Relaxed structures from a DFT study of AlMe2Cl adsorbed on hydroxylated α-Al2O3(1-102), with 4.1 terminal OH and 4.1 bridging OH per nm²

They can include metastable forms and reference structures, such as a clean host or a free molecule. Learned potentials proposed many of the starting structures, and made any amorphous part.

A slab (Al61C2ClH26O100), relaxed in r2SCAN+rVV10 with the first 65 atoms held:
190
Lattice="10.7983 0 0 0.6738 11.2722 0 0 0 34" pbc="T T F"
H 9.309 0.597 5
H 5.128 2.852 5.002
H 0.938 5.106 5
H 7.551 7.364 5.001
H 3.372 9.616 5.002
O 9.184 0.006 5.743
O 5 2.26 5.744
O 0.815 4.515 5.743
O 7.428 6.771 5.744
O 3.245 9.024 5.744
H 6.199 1.309 6.363
H 2.016 3.564 6.362
H 8.631 5.818 6.363
H 4.444 8.073 6.362
H 11.059 10.328 6.363
O 6.59 0.655 7.027
O 2.405 2.909 7.026
O 9.019 5.164 7.027
O 4.834 7.418 7.027
O 0.65 9.673 7.026
O 1.938 0.255 7.116
O 8.552 2.51 7.116
O 4.368 4.764 7.116
O 10.981 7.018 7.116
O 6.796 9.273 7.116
Al 8.48 0.653 7.254
Al 4.296 2.907 7.255
Al 10.91 5.162 7.255
Al 6.725 7.416 7.255
Al 2.541 9.671 7.255
Al 1.013 1.689 7.575
Al 7.627 3.944 7.575
Al 3.443 6.198 7.575
Al 10.056 8.452 7.575
Al 5.872 10.707 7.576
O 10.252 0.896 8.113
O 4.387 1.123 8.067
O 6.068 3.151 8.114
O 0.202 3.378 8.067
O 1.883 5.405 8.114
O 6.816 5.633 8.067
O 8.497 7.659 8.114
O 2.631 7.887 8.067
O 4.312 9.914 8.114
O 9.245 10.141 8.067
Al 2.867 0.288 8.807
Al 9.481 2.543 8.807
Al 5.297 4.797 8.807
Al 1.112 7.052 8.807
Al 7.726 9.306 8.807
Al 6.195 1.466 8.877
Al 2.01 3.721 8.877
Al 8.624 5.976 8.878
Al 4.439 8.23 8.877
Al 11.053 10.484 8.877
O 7.992 1.322 9.22
O 1.819 1.793 9.235
O 3.807 3.576 9.22
O 8.433 4.047 9.235
O 10.421 5.831 9.22
O 4.249 6.301 9.235
O 6.236 8.085 9.22
O 10.862 8.556 9.235
O 2.051 10.34 9.22
O 6.678 10.811 9.236
O 10.096 2.15 10.534
O 5.911 4.402 10.537
O 1.727 6.665 10.533
O 8.333 8.925 10.539
O 4.159 11.172 10.543
O 5.492 1.714 10.563
O 1.31 3.977 10.553
O 7.919 6.238 10.557
O 3.739 8.488 10.559
O 10.349 10.736 10.555
Al 8.586 0.917 10.9
Al 1.11 2.052 10.93
Al 4.405 3.174 10.898
Al 7.72 4.311 10.931
Al 11.014 5.435 10.898
Al 3.535 6.573 10.928
Al 6.835 7.705 10.908
Al 10.136 8.829 10.928
Al 2.653 9.945 10.904
Al 5.965 11.073 10.93
O 1.237 0.346 11.619
O 2.919 2.344 11.63
O 7.838 2.593 11.616
O 9.524 4.599 11.616
O 3.666 4.855 11.605
O 5.342 6.861 11.629
O 10.272 7.117 11.601
O 1.158 9.115 11.629
O 6.089 9.374 11.626
O 7.096 0.097 11.653
Al 3.046 0.635 12.332
Al 6.352 1.756 12.35
Al 9.656 2.888 12.295
Al 2.164 4.032 12.32
Al 5.469 5.15 12.3
Al 8.775 6.3 12.324
Al 1.278 7.406 12.304
Al 11.219 10.776 12.341
Al 4.603 8.534 12.352
Al 7.89 9.662 12.363
O 4.86 0.541 12.731
O 9.449 0.961 12.666
O 0.668 2.791 12.689
O 5.274 3.216 12.693
O 7.273 5.053 12.688
O 1.077 5.488 12.669
O 3.088 7.302 12.698
O 7.693 7.755 12.694
O 9.704 9.562 12.71
O 3.517 9.994 12.693
O 2.374 0.9 14.04
O 8.924 3.144 13.973
O 2.761 3.64 13.996
O 4.746 5.401 13.993
O 9.379 5.872 13.985
O 0.553 7.667 13.997
O 5.198 8.137 14.028
O 1.008 10.403 14.022
O 6.957 1.349 14.085
O 7.21 9.933 14.078
Al 8.799 1.186 14.349
Al 4.531 3.487 14.345
Al 0.358 5.753 14.34
Al 5.452 0.073 14.447
Al 1.309 2.385 14.409
Al 7.921 4.686 14.398
Al 3.69 6.908 14.422
Al 7.025 8.057 14.41
Al 2.813 10.269 14.376
Al 10.276 9.164 14.45
O 10.569 1.574 15.107
O 0.499 4.072 15.09
O 7.126 6.313 15.101
O 2.927 8.558 15.11
O 4.728 1.826 15.182
O 6.388 3.856 15.156
O 2.162 6.084 15.162
O 8.809 8.286 15.198
O 4.632 10.576 15.215
O 9.54 10.819 15.164
Al 9.765 3.252 15.61
Al 5.58 5.543 15.63
Al 1.363 7.775 15.653
Al 3.158 1.008 15.831
Al 6.567 2.127 15.768
Al 2.222 4.317 15.949
Al 11.32 11.059 15.947
Al 8.856 6.524 16.015
Al 4.69 8.764 15.962
O 2.17 2.476 16.079
O 8.823 4.664 16.078
O 4.601 6.916 16.105
O 11.254 9.207 16.115
Al 8.127 9.934 16.098
O 8.39 2.026 16.188
O 4.148 4.306 16.187
O 10.753 6.559 16.234
O 6.551 8.746 16.222
O 2.396 11.018 16.181
O 6.29 0.201 16.304
H 8.865 1.388 16.852
H 4.414 3.672 16.873
H 0.357 5.897 16.88
H 6.893 8.053 16.874
H 2.736 10.36 16.851
O 10.091 0.609 17.444
O 5.983 2.453 17.514
O 1.573 4.942 17.49
O 7.949 6.899 17.498
O 4.007 9.341 17.507
Al 5.447 0.712 17.82
H 2.495 1.155 17.79
H 9.655 9.103 17.996
C 8.739 9.701 17.973
C 3.507 0.956 18.136
H 6.62 2.841 18.122
H 9.849 0.042 18.179
H 1.405 4.332 18.209
H 3.895 8.682 18.195
H 8.382 7.294 18.255
H 8.931 10.626 18.517
H 7.986 9.203 18.591
H 3.395 0.083 18.783
H 3.696 1.832 18.772
Cl 6.139 0.3 19.781

The free adsorbate (AlC2ClH6), relaxed in r2SCAN+rVV10:
10
AlC2ClH6
Al -0.175 0.48 -0.275
C -1.508 -0.446 0.782
H -1.083 -1.226 1.416
H -2.249 -0.92 0.131
H -2.063 0.247 1.419
C 1.681 -0.024 -0.507
H 2.342 0.734 -0.077
H 1.942 -0.088 -1.567
H 1.925 -0.98 -0.041
Cl -0.812 2.223 -1.282
